Relaxed structures from a DFT study of self-trapped holes (a peroxide at charge +2) in amorphous In2O3

They can include metastable forms and reference structures, such as a clean host or a free molecule. Learned potentials proposed many of the starting structures, and made any amorphous part.

A periodic cell (72 In and 108 O atoms, charge +2), relaxed in r2SCAN:
180
Lattice="13.4364 0 0 0 13.4364 0 0 0 13.4364" pbc="T T T"
O 2.787 11.651 0.01
O 12.636 12.02 0.105
O 1.968 3.811 0.234
O 11.105 4.081 0.218
In 7.342 9.705 0.339
O 12.383 1.709 0.406
O 8.43 2.153 0.395
O 6.394 7.635 0.431
In 2.249 9.113 0.39
In 6.836 3.533 0.636
O 11.078 7.09 0.635
O 0.211 9.444 0.642
O 1.835 7.073 0.799
In 13.275 3.826 0.972
O 9.355 13.053 1.078
O 8.029 5.309 1.166
O 5.569 10.692 1.185
O 10.739 10.477 1.344
In 13.163 7.226 1.383
In 2.671 13.189 1.429
O 6.659 0.518 1.683
In 3.718 3.917 1.709
In 10.368 5.347 1.669
In 10.062 8.569 1.86
O 4.507 5.874 1.978
In 12.761 10.814 2.019
O 8.062 10.43 2.17
O 3.267 1.816 2.27
In 6.524 6.51 2.287
In 8.675 1.251 2.363
O 5.747 3.295 2.353
O 2.979 8.965 2.377
O 0.999 0.161 2.513
In 12.41 0.951 2.454
O 12.574 5.441 2.453
In 6.621 12.088 2.573
O 0.021 2.801 2.8
O 11.976 8.586 2.777
O 10.588 1.934 2.898
O 2.086 4.677 2.907
In 2.785 6.647 2.915
O 8.598 7.563 2.947
In 4.754 9.746 2.945
In 9.826 11.706 2.881
O 4.304 12.761 2.936
O 11.809 12.46 3.06
In 5.195 1.414 3.165
O 0.922 7.614 3.42
O 9.897 4.92 3.548
O 5.795 8.079 3.627
In 1.694 1.809 3.711
O 0.578 11.024 3.709
O 8.384 12.948 3.662
In 7.704 9.258 4.012
O 7.944 2.3 4.054
In 0.267 4.567 4.06
In 1.721 9.413 4.13
O 6.874 5.657 4.21
O 9.69 10.032 4.203
O 6.173 10.823 4.162
In 10.187 3.15 4.595
In 12.457 7.672 4.557
In 8.917 6.28 4.82
O 3.581 10.234 4.773
O 5.963 0.282 4.947
O 4.717 2.732 4.917
O 0.162 0.942 4.963
In 6.735 3.729 5.034
In 4.551 12.096 5.038
O 3.372 6.264 5.11
In 13.155 12.388 5.083
O 1.641 3.26 5.322
In 8.008 0.597 5.422
In 5.501 6.781 5.43
O 0.091 6.103 5.521
O 12.11 3.76 5.566
O 10.773 6.945 5.688
O 7.795 7.991 5.682
O 12.724 9.38 5.788
In 10.875 10.271 5.824
O 11.176 12.293 5.761
O 8.788 4.359 5.907
O 9.775 1.65 6.092
In 3.462 4.204 6.055
O 1.885 8.745 6.152
O 3.46 13.378 6.326
In 13.422 2.315 6.514
O 5.531 4.881 6.479
In 5.029 1.322 6.6
In 11.838 5.544 6.846
In 1.643 6.773 6.813
In 3.85 9.458 6.794
O 6.919 2.374 6.927
O 8.391 12.692 6.948
O 5.097 11.184 7.001
O 5.005 7.83 7.153
O 0.25 11.975 7.164
In 10.463 0.014 7.333
In 0.625 9.954 7.425
In 8.95 3.017 7.545
In 8.493 8.629 7.522
O 10.013 9.915 7.611
O 12.221 1.184 7.836
O 4.08 2.776 7.767
O 2.588 5.241 7.841
In 6.872 11.76 8.006
O 10.823 4.005 8.208
O 13.337 6.189 8.202
O 7.86 6.813 8.175
O 2.625 10.49 8.217
In 3.555 12.363 8.211
O 0.984 2.818 8.28
In 5.92 3.865 8.312
O 5.446 13.387 8.589
O 10.627 5.412 8.704
O 7.004 9.615 8.69
O 1.995 7.967 8.751
O 9.676 1.453 8.916
In 6.08 7.544 8.988
O 12.836 9.457 9.014
In 13.323 13.116 8.989
O 2.035 0.072 9.132
O 7.986 4.111 9.112
In 2.731 2.08 9.201
O 11.076 12.327 9.173
In 0.798 4.57 9.324
O 5.196 5.478 9.461
In 10.984 10.24 9.461
In 3.275 6.365 9.577
In 11.554 2.45 9.678
In 8.796 5.978 9.754
O 7.973 11.986 9.773
In 0.176 7.69 9.899
O 4.41 8.149 10.056
O 5.925 2.718 10.201
O 9.469 8.897 10.175
In 2.861 9.562 10.195
In 9.451 13.335 10.305
O 12.95 1.144 10.504
O 12.657 4.015 10.537
In 5.733 0.594 10.581
O 2.798 3.646 10.645
O 1.457 6.088 10.641
O 3.784 11.442 10.58
In 7.837 10.126 10.673
In 8.026 2.979 10.897
O 3.693 1.058 10.955
O 7.038 7.122 10.964
O 0.461 12.101 10.971
O 10.091 3.041 11.223
O 12.073 7.214 11.156
O 7.795 0.925 11.293
In 5.022 4.335 11.34
In 2.409 12.819 11.339
O 1.198 9.072 11.372
O 9.653 6.089 11.627
O 11.287 10.241 11.688
In 11.658 5.238 11.852
O 3.946 6.056 11.944
O 6.259 9.746 11.932
O 10.624 0.173 12.04
In 10.495 8.205 11.967
In 5.2 7.786 12.076
O 7.064 4.432 12.151
In 13.317 10.464 12.153
In 13.034 0.315 12.376
In 2.863 2.402 12.41
O 5.734 12.926 12.379
O 3.728 9.208 12.48
O 8.432 11.323 12.544
In 1.936 5.704 12.648
In 4.715 11.117 12.621
In 7.92 6.452 12.812
O 1.732 0.707 12.921
In 10.425 2.141 13.088
In 10.453 11.748 13.12
O 4.692 3.251 13.182
O 13.323 5.535 13.171
In 7.627 13.341 13.182
O 8.939 8.414 13.333

A periodic cell (72 In and 108 O atoms, charge +2), relaxed in HSE06:
180
Lattice="13.4364 0 0 0 13.4364 0 0 0 13.4364" pbc="T T T"
O 12.623 12.047 0.092
O 1.955 3.82 0.227
O 11.086 4.08 0.204
In 7.349 9.693 0.345
O 12.356 1.714 0.399
O 8.446 2.155 0.422
O 6.399 7.641 0.442
In 2.25 9.049 0.427
In 6.866 3.538 0.641
O 11.078 7.055 0.645
O 0.259 9.513 0.649
O 1.79 7.053 0.81
In 13.271 3.812 0.971
O 9.35 13.034 1.077
O 8.008 5.328 1.154
O 5.58 10.684 1.201
In 13.15 7.19 1.413
O 10.769 10.468 1.353
In 2.704 13.255 1.436
O 6.678 0.491 1.681
In 3.713 3.913 1.681
In 10.373 5.33 1.669
In 10.09 8.555 1.847
O 4.5 5.868 1.979
In 12.787 10.865 2.007
O 8.076 10.413 2.166
O 3.271 1.824 2.294
O 5.724 3.269 2.292
In 6.512 6.504 2.289
In 12.407 0.946 2.43
In 8.683 1.229 2.367
O 3.003 8.951 2.393
O 1.004 0.163 2.49
O 12.585 5.401 2.453
In 6.634 12.073 2.567
O 0.019 2.784 2.795
O 11.992 8.525 2.767
O 10.587 1.901 2.929
O 2.091 4.668 2.9
In 9.836 11.692 2.872
In 2.799 6.62 2.958
O 8.639 7.563 2.951
In 4.779 9.726 2.953
O 4.324 12.794 2.955
O 11.81 12.47 3.05
In 5.22 1.419 3.169
O 0.951 7.615 3.44
O 9.871 4.877 3.523
O 5.829 8.073 3.631
In 1.686 1.802 3.707
O 0.549 10.998 3.742
O 8.397 12.929 3.655
O 7.909 2.272 4.046
In 7.734 9.246 4.004
In 0.285 4.551 4.058
In 1.741 9.416 4.133
O 6.884 5.651 4.212
O 9.7 10.051 4.216
O 6.188 10.813 4.15
In 10.193 3.136 4.597
In 12.483 7.67 4.565
In 8.938 6.266 4.795
O 3.596 10.238 4.771
O 4.749 2.748 4.913
O 5.973 0.285 4.962
O 0.227 0.915 4.997
In 4.575 12.096 5.037
In 6.757 3.729 5.059
O 3.429 6.251 5.084
In 13.168 12.383 5.113
O 1.658 3.259 5.306
In 8.014 0.57 5.404
In 5.523 6.774 5.442
O 0.117 6.091 5.516
O 12.124 3.745 5.561
O 10.809 6.88 5.636
O 7.84 7.986 5.677
O 12.71 9.351 5.816
In 10.878 10.263 5.836
O 11.2 12.274 5.786
O 8.79 4.337 5.893
In 3.473 4.222 6.043
O 9.757 1.639 6.084
O 1.898 8.739 6.157
O 3.494 13.371 6.332
In 13.432 2.31 6.509
O 5.542 4.883 6.49
In 5.026 1.339 6.581
In 11.866 5.525 6.826
In 3.87 9.466 6.785
In 1.609 6.781 6.85
O 8.386 12.696 6.95
O 6.901 2.388 6.952
O 5.111 11.191 6.998
O 5.052 7.863 7.148
O 0.256 11.953 7.184
In 10.466 0.015 7.329
In 0.632 9.941 7.432
In 8.928 2.997 7.533
In 8.437 8.661 7.524
O 10.022 9.857 7.607
O 12.227 1.174 7.819
O 4.071 2.774 7.756
O 2.613 5.274 7.818
In 6.863 11.791 8.02
O 10.788 3.983 8.192
O 13.335 6.155 8.213
O 7.848 6.859 8.237
O 2.646 10.485 8.206
In 3.555 12.367 8.21
O 0.973 2.845 8.258
In 5.892 3.868 8.321
O 10.595 5.376 8.611
O 5.437 13.374 8.624
O 6.988 9.64 8.713
O 1.964 7.969 8.756
O 9.68 1.445 8.899
In 6.062 7.559 9.031
O 12.821 9.442 9.001
In 13.323 13.124 8.988
O 2.032 0.079 9.113
O 7.973 4.099 9.105
In 2.71 2.075 9.167
O 11.063 12.324 9.163
In 0.79 4.549 9.373
In 10.982 10.249 9.449
O 5.166 5.477 9.473
In 3.251 6.369 9.577
In 11.526 2.458 9.67
In 8.819 5.935 9.72
O 7.988 12.002 9.768
In 0.162 7.696 9.91
O 4.372 8.149 10.074
O 5.903 2.745 10.214
O 9.455 8.965 10.202
In 2.846 9.58 10.187
In 9.45 13.35 10.3
O 12.884 1.131 10.492
O 12.598 4.037 10.526
In 5.714 0.618 10.595
O 2.67 3.636 10.591
O 3.759 11.436 10.599
O 1.446 6.103 10.65
In 7.821 10.172 10.688
O 3.681 1.079 10.94
In 8.004 2.974 10.889
O 6.962 7.102 11.008
O 0.479 12.128 10.987
O 10.056 3.017 11.21
O 12.057 7.222 11.163
O 7.781 0.936 11.291
In 5.059 4.384 11.363
O 1.191 9.095 11.351
In 2.424 12.841 11.369
O 9.635 6.103 11.59
O 11.312 10.245 11.692
In 11.652 5.261 11.873
In 10.48 8.232 11.936
O 6.258 9.754 11.948
O 10.583 0.166 12.046
O 3.925 6.06 11.957
In 5.177 7.8 12.103
O 7.077 4.415 12.164
In 13.332 10.489 12.155
In 13.036 0.334 12.367
In 2.83 2.444 12.357
O 5.763 12.915 12.358
O 3.724 9.227 12.544
In 4.725 11.13 12.634
O 8.437 11.314 12.557
In 1.918 5.702 12.652
In 7.918 6.467 12.805
O 1.691 0.777 12.878
In 10.412 2.143 13.067
O 4.65 3.276 13.14
In 10.456 11.742 13.123
O 13.314 5.512 13.173
In 7.64 13.332 13.174
O 8.955 8.408 13.33
O 2.862 11.808 13.412

A periodic cell (72 In and 108 O atoms, charge +1, net moment 1 μB), relaxed in r2SCAN:
180
Lattice="13.4364 0 0 0 13.4364 0 0 0 13.4364" pbc="T T T"
O 12.627 12.008 0.096
O 1.958 3.793 0.229
O 11.105 4.055 0.222
O 2.745 11.501 0.198
O 12.394 1.695 0.387
O 8.433 2.141 0.402
In 7.326 9.666 0.355
O 6.398 7.647 0.47
In 2.255 9.182 0.49
In 6.851 3.537 0.634
O 11.059 7.024 0.593
O 0.192 9.427 0.646
O 1.835 7.104 0.828
In 13.287 3.822 1.003
O 8.054 5.328 1.083
O 9.353 13.024 1.078
O 5.561 10.676 1.237
O 10.743 10.441 1.338
In 13.155 7.204 1.394
In 2.666 13.143 1.476
O 6.663 0.473 1.694
In 3.718 3.898 1.7
In 10.323 5.327 1.653
In 10.05 8.524 1.81
O 4.517 5.849 1.984
In 12.762 10.806 2.008
O 8.072 10.372 2.189
O 3.262 1.797 2.276
O 5.746 3.262 2.329
In 6.545 6.514 2.273
In 12.407 0.927 2.422
In 8.68 1.218 2.357
O 3.016 8.91 2.444
O 0.983 0.148 2.522
O 12.562 5.416 2.47
In 6.649 12.048 2.599
O 0.005 2.778 2.823
O 11.949 8.508 2.768
O 10.595 1.908 2.879
O 2.061 4.661 2.888
In 2.793 6.622 2.932
O 8.604 7.535 2.947
In 9.832 11.664 2.88
In 4.791 9.71 2.999
O 11.813 12.439 3.049
O 4.297 12.747 2.97
In 5.198 1.386 3.165
O 9.844 4.867 3.517
O 0.918 7.59 3.456
In 1.693 1.804 3.717
O 5.841 8.057 3.685
O 0.575 10.983 3.711
O 8.404 12.918 3.669
O 7.939 2.268 4.034
In 0.251 4.562 4.088
In 7.749 9.214 4.093
O 6.86 5.623 4.191
In 1.737 9.387 4.16
O 9.722 10.006 4.211
O 6.209 10.799 4.204
In 10.21 3.127 4.579
In 12.458 7.647 4.573
In 8.888 6.236 4.808
O 3.599 10.207 4.812
O 5.972 0.256 4.941
O 4.724 2.709 4.914
O 0.229 0.908 5.004
In 6.745 3.697 5.031
O 3.397 6.239 5.101
In 4.576 12.065 5.063
In 13.167 12.366 5.083
O 1.649 3.267 5.323
In 8.008 0.585 5.42
In 5.527 6.762 5.47
O 12.104 3.732 5.577
O 0.053 6.077 5.576
O 10.774 6.815 5.619
O 11.19 12.279 5.747
O 7.894 7.941 5.77
O 12.691 9.345 5.817
O 8.781 4.321 5.89
In 10.85 10.262 5.87
O 9.802 1.613 6.052
In 3.481 4.196 6.058
O 1.887 8.72 6.166
O 3.488 13.359 6.339
In 0 2.315 6.514
O 5.554 4.853 6.481
In 5.061 1.301 6.612
In 1.607 6.74 6.839
In 3.868 9.406 6.839
O 6.943 2.337 6.901
In 11.79 5.495 6.968
O 5.12 11.138 7.022
O 8.39 12.701 6.956
O 5.001 7.767 7.211
O 0.248 11.948 7.167
In 10.467 13.424 7.322
In 0.632 9.929 7.44
In 9.015 2.97 7.515
O 9.864 10.08 7.613
In 8.717 8.402 7.703
O 12.22 1.186 7.813
O 4.109 2.769 7.761
O 2.615 5.231 7.833
In 6.94 11.645 7.99
O 10.554 7.072 8.103
O 2.642 10.475 8.241
In 3.588 12.338 8.207
O 0.983 2.818 8.286
In 5.964 3.874 8.317
O 10.692 4.175 8.303
O 13.345 6.098 8.277
O 7.835 6.649 8.306
O 5.466 13.343 8.593
O 1.952 7.962 8.716
O 7.057 9.53 8.699
O 9.694 1.417 8.893
O 12.803 9.448 8.998
In 13.298 13.13 8.973
O 2.031 0.058 9.099
O 8.013 4.022 9.074
In 6.136 7.501 9.074
In 2.744 2.072 9.166
O 11.096 12.35 9.172
In 9.373 5.673 9.305
In 0.838 4.525 9.428
In 10.963 10.269 9.419
O 5.173 5.444 9.493
In 3.278 6.387 9.539
In 11.528 2.513 9.613
O 7.966 11.963 9.792
In 0.153 7.672 9.876
O 4.378 8.145 10.05
O 9.447 8.96 10.139
O 5.915 2.709 10.202
In 2.85 9.554 10.229
In 9.441 13.331 10.301
O 12.926 1.179 10.483
In 5.736 0.574 10.574
O 2.706 3.616 10.636
O 12.602 4.058 10.553
O 3.749 11.445 10.641
O 1.489 6.117 10.665
In 7.765 10.091 10.69
O 3.689 1.073 10.916
In 8.008 2.982 10.893
O 0.426 12.108 10.96
O 6.893 7.303 11.085
O 10.067 2.994 11.21
O 12.081 7.209 11.174
In 2.371 12.857 11.241
O 7.786 0.912 11.302
In 5.003 4.329 11.347
O 1.147 9.073 11.319
O 9.652 6.037 11.381
O 11.273 10.236 11.67
In 11.653 5.266 11.93
In 10.446 8.194 11.856
O 10.622 0.144 12.039
O 3.948 6.033 12.004
O 6.196 9.823 11.991
O 7.039 4.418 12.145
In 5.139 7.808 12.142
In 13.299 10.446 12.146
In 13.007 0.298 12.342
In 2.843 2.377 12.407
O 5.683 12.949 12.406
O 3.657 9.209 12.484
O 8.411 11.303 12.567
In 1.952 5.731 12.68
In 7.922 6.42 12.661
In 4.661 11.136 12.686
O 1.762 0.633 12.91
In 10.424 2.119 13.071
In 10.437 11.715 13.112
O 4.671 3.222 13.169
O 13.342 5.537 13.206
In 7.605 13.308 13.183
O 8.937 8.376 13.272

A periodic cell (72 In and 108 O atoms, charge +1, net moment 1 μB), relaxed in HSE06:
180
Lattice="13.4364 0 0 0 13.4364 0 0 0 13.4364" pbc="T T T"
O 12.613 12.026 0.084
O 1.929 3.793 0.206
O 11.113 4.057 0.218
O 2.786 11.472 0.313
O 12.377 1.688 0.375
O 8.471 2.148 0.439
In 7.332 9.651 0.358
O 6.407 7.648 0.474
O 11.07 7 0.626
In 2.276 9.209 0.55
In 6.917 3.546 0.655
O 0.224 9.474 0.652
O 1.824 7.128 0.828
In 13.297 3.83 1.012
O 8.049 5.348 1.081
O 9.34 13.002 1.075
O 10.755 10.435 1.334
O 5.577 10.655 1.252
In 13.171 7.197 1.419
In 2.683 13.141 1.513
O 6.682 0.439 1.686
In 3.718 3.883 1.657
In 10.349 5.315 1.665
In 10.085 8.515 1.8
O 4.525 5.83 1.941
In 12.767 10.801 2.023
O 8.085 10.357 2.184
O 3.266 1.792 2.291
O 5.729 3.229 2.254
In 6.536 6.503 2.271
In 12.408 0.912 2.393
In 8.692 1.194 2.363
O 0.983 0.161 2.511
O 12.575 5.409 2.486
O 3.046 8.882 2.481
In 6.668 12.027 2.594
O 13.432 2.77 2.818
O 2.062 4.661 2.846
O 11.984 8.509 2.76
O 10.601 1.852 2.92
In 2.823 6.603 2.929
O 8.661 7.535 2.949
In 9.842 11.655 2.87
In 4.814 9.692 3.014
O 11.82 12.431 3.037
O 4.316 12.766 2.983
In 5.222 1.389 3.154
O 9.798 4.792 3.477
O 0.942 7.577 3.475
In 1.688 1.811 3.704
O 5.894 8.057 3.672
O 0.57 10.961 3.744
O 8.415 12.9 3.666
O 7.893 2.236 4.02
In 0.282 4.562 4.085
In 7.787 9.201 4.08
O 6.891 5.62 4.184
In 1.749 9.369 4.183
O 9.734 10.032 4.224
O 6.224 10.789 4.194
In 10.232 3.107 4.58
In 12.468 7.626 4.568
In 8.933 6.222 4.773
O 3.61 10.207 4.818
O 5.972 0.262 4.943
O 4.756 2.74 4.888
O 0.313 0.886 5.046
In 6.777 3.704 5.048
O 3.519 6.216 4.999
In 4.599 12.062 5.052
In 13.199 12.366 5.108
O 1.67 3.282 5.295
In 8.004 0.568 5.405
In 5.571 6.759 5.464
O 12.116 3.714 5.569
O 0.074 6.059 5.584
O 10.818 6.746 5.552
O 7.939 7.934 5.76
O 12.698 9.304 5.835
O 11.234 12.262 5.778
O 8.796 4.303 5.874
In 10.88 10.25 5.866
O 9.776 1.61 6.049
In 3.5 4.254 6.015
O 1.907 8.704 6.19
O 3.515 13.365 6.318
In 0.01 2.318 6.505
O 5.582 4.857 6.488
In 5.04 1.345 6.554
In 3.892 9.409 6.835
O 6.923 2.344 6.915
In 11.781 5.473 6.942
In 1.509 6.761 6.924
O 5.127 11.152 7.006
O 8.381 12.706 6.953
O 5.063 7.801 7.189
O 0.27 11.924 7.186
In 10.461 13.43 7.308
In 8.994 2.969 7.508
In 0.644 9.914 7.459
O 9.896 10.034 7.599
O 4.092 2.775 7.736
In 8.648 8.453 7.705
O 12.218 1.186 7.794
O 2.65 5.296 7.778
In 6.916 11.691 8.004
O 10.532 7.041 8.163
O 2.679 10.47 8.25
In 3.577 12.352 8.162
O 0.959 2.873 8.259
In 5.933 3.864 8.319
O 10.662 4.18 8.29
O 13.305 6.076 8.304
O 7.849 6.696 8.359
O 5.443 13.304 8.643
O 1.904 7.97 8.741
O 7.032 9.56 8.724
O 9.69 1.42 8.878
O 12.767 9.421 8.971
In 13.274 13.14 8.962
O 2.02 0.074 9.056
In 2.711 2.095 9.118
O 7.991 4.017 9.07
In 6.114 7.498 9.098
O 11.081 12.358 9.156
In 9.343 5.648 9.338
In 10.958 10.29 9.41
In 0.775 4.509 9.494
O 5.139 5.427 9.499
In 3.248 6.371 9.543
In 11.491 2.521 9.61
O 7.987 11.987 9.777
In 0.138 7.694 9.915
O 4.343 8.126 10.05
O 5.895 2.722 10.21
O 9.422 9.029 10.155
In 2.849 9.56 10.244
In 9.438 13.357 10.299
O 12.879 1.182 10.471
In 5.701 0.587 10.595
O 2.565 3.594 10.594
O 12.521 4.076 10.573
O 1.469 6.123 10.678
In 7.747 10.156 10.7
O 3.702 11.434 10.716
O 3.665 1.103 10.872
In 7.978 2.966 10.881
O 0.415 12.132 10.95
O 6.823 7.22 11.111
O 10.02 2.958 11.199
O 12.062 7.237 11.2
In 2.354 12.895 11.177
O 7.757 0.91 11.312
O 1.125 9.121 11.289
In 5.045 4.363 11.376
O 9.642 6.05 11.389
O 11.286 10.25 11.666
In 10.422 8.235 11.825
O 10.592 0.14 12.037
In 11.65 5.313 11.971
O 3.928 6.027 12.005
O 6.196 9.812 12
O 7.054 4.389 12.168
In 5.117 7.803 12.165
In 13.302 10.475 12.159
In 13.007 0.306 12.329
In 2.799 2.394 12.36
O 5.682 12.926 12.398
O 3.646 9.196 12.515
O 8.409 11.297 12.573
In 1.945 5.747 12.697
In 7.924 6.431 12.672
In 4.648 11.127 12.713
O 1.761 0.626 12.866
In 10.425 2.127 13.053
O 4.607 3.227 13.117
In 10.437 11.718 13.113
O 13.344 5.548 13.227
In 7.599 13.286 13.179
O 8.952 8.369 13.268
